Relaxed structures: Pm-3m YZn(100) on I-42m Cu2CdSnS4(001)

5 cells of YZn(100) on 2 of Cu2CdSnS4(001), with [02-1] along [110]; the film is strained by −1.1% and −1.1% in the plane and +1.0% along its normal. The learned potential PET-MAD placed the film on the substrate, for up to three pairs of terminations. DFT then relaxed up to 6 Å on each side of the interface, with the rest of the substrate held and the rest of the film rigid, and the same atoms of each slab alone.

The interface (10 Cd, 20 Cu, 40 S, 10 Sn, 20 Y and 20 Zn atoms), relaxed in r2SCAN+rVV10:
120
Lattice="5.559 5.559 0 -5.559 5.559 0 0 0 53.76" pbc="T T F"
Cu 0.001 2.786 7.298
Cu 0.001 8.345 7.298
S -3.994 4.215 7.377
S 1.565 4.215 7.377
S -1.553 6.904 7.377
S 4.006 6.904 7.377
Sn -2.776 2.78 8.912
Cd -5.557 5.559 8.883
Cd 0.002 5.559 8.883
Sn -2.776 8.339 8.912
S -1.428 4.121 10.439
S -4.121 6.993 10.439
S 1.438 6.993 10.439
S -1.428 9.68 10.439
Cu 0.003 2.775 11.614
Cu -2.775 5.553 11.611
Cu 2.784 5.553 11.611
Cu 0.003 8.334 11.614
S -1.342 1.342 12.811
S -4.217 4.217 12.811
S 1.342 4.217 12.811
S -1.342 6.901 12.811
Sn 0 0 14.331
Cd -2.779 2.78 14.331
Cd 2.78 2.78 14.331
Sn 0 5.559 14.331
S 1.342 1.342 15.851
S -1.342 4.217 15.851
S 4.217 4.217 15.851
S 1.342 6.901 15.851
Cu 0 2.78 17.045
Cu -2.78 5.559 17.045
Cu 2.78 5.559 17.045
Cu 0 8.338 17.045
S -1.437 1.437 18.239
S -4.122 4.122 18.239
S 1.437 4.122 18.239
S -1.437 6.996 18.239
Cd 0 0 19.759
Sn -2.779 2.78 19.759
Sn 2.78 2.78 19.759
Cd 0 5.559 19.759
S 1.437 1.437 21.279
S -1.437 4.122 21.279
S 4.122 4.122 21.279
S 1.437 6.996 21.279
Cu 0 2.78 22.473
Cu -2.78 5.559 22.473
Cu 2.78 5.559 22.473
Cu 0 8.338 22.473
S -1.342 1.342 23.668
S -4.217 4.217 23.668
S 1.342 4.217 23.668
S -1.342 6.901 23.668
Sn 0 0 25.187
Cd -2.779 2.78 25.187
Cd 2.779 2.78 25.187
Sn 0 5.559 25.187
S 1.342 1.342 26.707
S -1.342 4.217 26.707
S 4.217 4.217 26.707
S 1.342 6.901 26.707
Cu -0.002 2.791 27.877
Cu 2.675 5.458 27.945
Cu -2.714 5.627 27.936
Cu 0.008 8.365 28.038
S 4.154 6.885 28.977
S -4.015 4.172 29.158
S 1.331 4.018 29.286
S -1.453 7.009 29.256
Cd -4.626 6.489 30.003
Sn 3.823 3.823 30.12
Sn -2.636 2.684 30.714
Cd 0.672 6.313 30.663
Cu -0.044 3.622 31.184
S 0.835 1.755 32.565
Cu -0.387 5.298 32.832
S -1.425 8.489 33.184
S -3.636 4.107 33.277
S 3.01 6.23 33.319
Y -1.364 2.942 33.849
Y 1.837 4.005 33.955
Y -2.619 6.345 34.147
Y 0.806 7.408 34.095
Y -0.302 10.757 34.05
Zn -0.359 5.155 35.72
Zn 3.058 6.284 35.924
Zn 0.751 1.854 36.039
Zn -3.629 4.043 35.955
Zn -1.429 8.57 35.976
Y -1.444 2.975 37.619
Y 1.887 4.085 37.606
Y 0.783 7.374 37.636
Y -2.531 6.311 37.658
Y -0.296 10.737 37.657
Zn 0.791 1.851 39.404
Zn -3.657 4.075 39.404
Zn -0.321 5.186 39.404
Zn 3.014 6.298 39.404
Zn -1.433 8.522 39.404
Y -1.433 2.963 41.199
Y 1.902 4.075 41.199
Y -2.545 6.298 41.199
Y 0.791 7.41 41.199
Y -0.321 10.745 41.199
Zn 0.792 1.853 42.983
Zn -3.655 4.077 42.983
Zn -0.32 5.189 42.983
Zn 3.016 6.3 42.983
Zn -1.431 8.524 42.983
Y -1.438 2.961 44.788
Y 1.897 4.073 44.788
Y -2.55 6.296 44.788
Y 0.785 7.408 44.788
Y -0.326 10.744 44.788
Zn 0.786 1.853 46.428
Zn -3.661 4.076 46.428
Zn -0.326 5.188 46.428
Zn 3.01 6.3 46.428
Zn -1.437 8.523 46.428

The strained slab of Pm-3m YZn(100) alone (20 Y and 20 Zn atoms), relaxed in r2SCAN+rVV10:
40
Lattice="5.559 5.559 0 -5.559 5.559 0 0 0 25.6" pbc="T T F"
Y -1.394 2.978 6.746
Y 1.943 4.088 6.747
Y 0.83 7.423 6.747
Y -0.281 10.761 6.747
Y -2.506 6.312 6.751
Zn 0.828 1.867 8.359
Zn -3.618 4.087 8.359
Zn -0.28 5.199 8.359
Zn 3.054 6.313 8.358
Zn -1.392 8.537 8.359
Y -1.394 2.978 10.187
Y 1.943 4.089 10.187
Y -2.505 6.312 10.187
Y 0.83 7.424 10.187
Y -0.281 10.76 10.187
Zn 0.83 1.866 11.938
Zn -3.617 4.089 11.938
Zn -0.282 5.201 11.938
Zn 3.054 6.313 11.938
Zn -1.393 8.536 11.938
Y -1.393 2.977 13.732
Y 1.942 4.089 13.732
Y -2.505 6.313 13.732
Y 0.83 7.425 13.732
Y -0.282 10.76 13.732
Zn 0.832 1.868 15.517
Zn -3.615 4.091 15.517
Zn -0.28 5.203 15.517
Zn 3.055 6.315 15.517
Zn -1.392 8.539 15.517
Y -1.399 2.976 17.322
Y 1.937 4.087 17.322
Y -2.51 6.311 17.322
Y 0.825 7.423 17.322
Y -0.287 10.758 17.322
Zn 0.826 1.867 18.962
Zn -3.621 4.091 18.962
Zn -0.286 5.202 18.962
Zn 3.049 6.314 18.962
Zn -1.398 8.538 18.962
